Relaxed structures from a DFT study of atomic H adsorbed on Al/Sc-terminated Al3Sc(111) precovered with 13.8 N per nm²

They can include metastable forms and reference structures, such as a clean host or a free molecule. Learned potentials proposed many of the starting structures, and made any amorphous part.

A slab (Al48HN16Sc16), relaxed in rev-vdW-DF2 with the first 32 atoms held:
81
Lattice="11.5808 0 0 -5.7904 10.0292 0 0 0 22.5" pbc="T T F"
Sc 0 0 6
Al 2.895 0 6
Sc 5.79 0 6
Al 8.686 0 6
Al -1.448 2.507 6
Al 1.448 2.507 6
Al 4.343 2.507 6
Al 7.238 2.507 6
Sc -2.895 5.015 6
Al 0 5.015 6
Sc 2.895 5.015 6
Al 5.79 5.015 6
Al -4.343 7.522 6
Al -1.448 7.522 6
Al 1.448 7.522 6
Al 4.343 7.522 6
Al 1.448 0.836 8.364
Al 4.343 0.836 8.364
Al 7.238 0.836 8.364
Al 10.133 0.836 8.364
Sc 0 3.343 8.364
Al 2.895 3.343 8.364
Sc 5.79 3.343 8.364
Al 8.686 3.343 8.364
Al -1.448 5.85 8.364
Al 1.448 5.85 8.364
Al 4.343 5.85 8.364
Al 7.238 5.85 8.364
Sc -2.895 8.358 8.364
Al 0 8.358 8.364
Sc 2.895 8.358 8.364
Al 5.79 8.358 8.364
Al -1.466 4.133 10.625
Sc -0.112 6.625 10.606
Al -2.948 6.694 10.624
Al 4.375 9.228 10.618
Al 5.74 1.616 10.729
Al 0.066 1.694 10.704
Al 1.433 4.219 10.708
Al 4.265 4.184 10.724
Al -4.29 9.25 10.688
Al -1.427 9.161 10.715
Sc 8.671 1.612 10.83
Sc 5.725 6.721 10.828
Al 7.133 4.137 11.074
Al 2.71 6.597 11.182
Al 1.275 9.094 11.177
Sc 2.844 1.642 11.506
N 0.504 1.942 12.69
N -3.838 9.509 12.681
N 8.969 1.557 12.94
Al -1.159 2.728 12.906
N 7.413 4.289 12.938
N 5.836 7.023 12.934
Al -3.993 7.675 12.893
Sc -2.34 5.339 13.108
Sc 5.69 9.958 13.071
N 2.76 6.63 13.181
N 1.32 9.117 13.18
Al 1.04 7.294 13.351
Sc 3.061 4.688 13.649
Sc 5.591 0.33 13.665
N 3.441 1.997 13.724
Al 4.266 7.489 13.716
Al 2.834 9.974 13.693
Al 7.975 2.816 13.922
Al 6.425 5.522 13.914
Al 2.854 0.192 14.161
Al 1.581 2.38 14.159
N -0.391 6.466 14.23
N -3.379 6.695 14.344
N 4.287 9.163 14.337
N -1.692 3.764 14.35
Al 5.017 2.917 14.483
N 6.507 1.912 14.58
N 4.894 4.715 14.559
N 1.473 4.029 14.807
Al -0.159 4.718 14.766
Al -1.787 7.545 14.765
N -1.565 9.303 14.812
H 1.435 0.83 15.022

A slab (Al48HN16Sc16), relaxed in rev-vdW-DF2 with the first 32 atoms held:
81
Lattice="11.5808 0 0 -5.7904 10.0292 0 0 0 22.5" pbc="T T F"
Sc 0 0 6
Al 2.895 0 6
Sc 5.79 0 6
Al 8.686 0 6
Al -1.448 2.507 6
Al 1.448 2.507 6
Al 4.343 2.507 6
Al 7.238 2.507 6
Sc -2.895 5.015 6
Al 0 5.015 6
Sc 2.895 5.015 6
Al 5.79 5.015 6
Al -4.343 7.522 6
Al -1.448 7.522 6
Al 1.448 7.522 6
Al 4.343 7.522 6
Al 1.448 0.836 8.364
Al 4.343 0.836 8.364
Al 7.238 0.836 8.364
Al 10.133 0.836 8.364
Sc 0 3.343 8.364
Al 2.895 3.343 8.364
Sc 5.79 3.343 8.364
Al 8.686 3.343 8.364
Al -1.448 5.85 8.364
Al 1.448 5.85 8.364
Al 4.343 5.85 8.364
Al 7.238 5.85 8.364
Sc -2.895 8.358 8.364
Al 0 8.358 8.364
Sc 2.895 8.358 8.364
Al 5.79 8.358 8.364
Al -4.351 9.25 10.538
Al 5.797 1.605 10.617
Al -1.436 4.234 10.594
Al 7.212 4.331 10.627
Al 2.92 6.705 10.624
Al 1.498 4.021 10.691
Sc 5.794 6.793 10.697
Al -1.301 9.066 10.728
Al 4.232 9.341 10.766
Sc 2.99 1.526 10.922
Al 4.327 4.119 10.867
Sc 0.118 6.565 10.874
Al -0.036 1.741 11.003
Sc 8.585 1.901 10.999
Al -2.834 6.754 11.023
Al 1.401 9.208 11.212
N 4.143 9.369 12.7
N 4.31 4.149 12.81
N 5.823 6.948 12.824
Al 5.859 5.086 12.931
N -2.767 6.689 12.937
N -0.098 1.661 12.999
Sc 2.604 5.293 13.126
Al 4.153 7.599 13.123
Sc -5.44 9.636 13.091
Al 1.503 2.461 13.213
Sc -2.606 4.652 13.243
N 1.374 9.383 13.229
N 8.429 2.197 13.285
N 2.988 1.312 13.395
Al -1.235 7.515 13.412
Sc 5.394 0.456 13.463
N 0.264 6.391 13.533
Al 8.659 0.321 13.588
Al 7.303 6.994 13.976
Al 1.462 7.722 13.961
Al 10.171 2.286 14.13
Al 3.916 2.857 14.093
N 7.129 4.847 14.238
Al 7 3.002 14.312
N 3.014 6.916 14.304
N 1.879 3.816 14.39
Al -2.889 9.705 14.401
Al 0.272 4.757 14.482
N -1.262 8.97 14.459
N -4.374 8.736 14.571
N 5.494 2.134 14.657
N -1.298 3.983 14.688
H 9.656 0.793 15.01

A slab (Al48N16Sc16), relaxed in rev-vdW-DF2 with the first 32 atoms held:
80
Lattice="11.5808 0 0 -5.7904 10.0292 0 0 0 22.5" pbc="T T F"
Sc 0 0 6
Al 2.895 0 6
Sc 5.79 0 6
Al 8.686 0 6
Al -1.448 2.507 6
Al 1.448 2.507 6
Al 4.343 2.507 6
Al 7.238 2.507 6
Sc -2.895 5.015 6
Al 0 5.015 6
Sc 2.895 5.015 6
Al 5.79 5.015 6
Al -4.343 7.522 6
Al -1.448 7.522 6
Al 1.448 7.522 6
Al 4.343 7.522 6
Al 1.448 0.836 8.364
Al 4.343 0.836 8.364
Al 7.238 0.836 8.364
Al 10.133 0.836 8.364
Sc 0 3.343 8.364
Al 2.895 3.343 8.364
Sc 5.79 3.343 8.364
Al 8.686 3.343 8.364
Al -1.448 5.85 8.364
Al 1.448 5.85 8.364
Al 4.343 5.85 8.364
Al 7.238 5.85 8.364
Sc -2.895 8.358 8.364
Al 0 8.358 8.364
Sc 2.895 8.358 8.364
Al 5.79 8.358 8.364
Al -1.457 4.13 10.62
Sc -0.114 6.623 10.612
Al -2.946 6.701 10.618
Al 4.403 9.242 10.646
Al 5.698 1.611 10.734
Al 0.075 1.675 10.7
Al 4.242 4.147 10.729
Al 1.427 4.208 10.706
Al -1.439 9.162 10.715
Al -4.302 9.264 10.688
Sc 8.672 1.616 10.834
Sc 5.731 6.715 10.833
Al 7.121 4.127 11.087
Al 2.707 6.576 11.197
Al 1.262 9.098 11.19
Sc 2.789 1.611 11.777
N 0.582 1.994 12.673
N -3.762 9.546 12.669
N 9 1.566 12.932
Al -1.117 2.737 12.889
N 7.427 4.294 12.943
N 5.857 7.036 12.928
Al -3.97 7.703 12.88
Sc -2.324 5.347 13.101
N 2.767 6.605 13.188
N 1.305 9.132 13.184
Sc 0.018 0.001 13.256
Al 1.06 7.304 13.369
Sc 5.555 0.34 13.722
Sc 3.057 4.648 13.71
Al 4.275 7.488 13.696
Al 2.838 9.982 13.675
N 3.488 2.021 13.8
Al 8.014 2.824 13.929
Al 6.452 5.545 13.922
N -0.386 6.468 14.214
N -1.675 3.764 14.337
N -3.369 6.706 14.332
N 4.281 9.159 14.323
Al 2.773 0.19 14.371
Al 1.542 2.311 14.369
Al 5.074 2.945 14.526
N 6.549 1.915 14.597
N 4.921 4.741 14.582
Al -0.152 4.725 14.775
Al -1.777 7.544 14.774
N 1.473 4.032 14.869
N -1.562 9.297 14.872
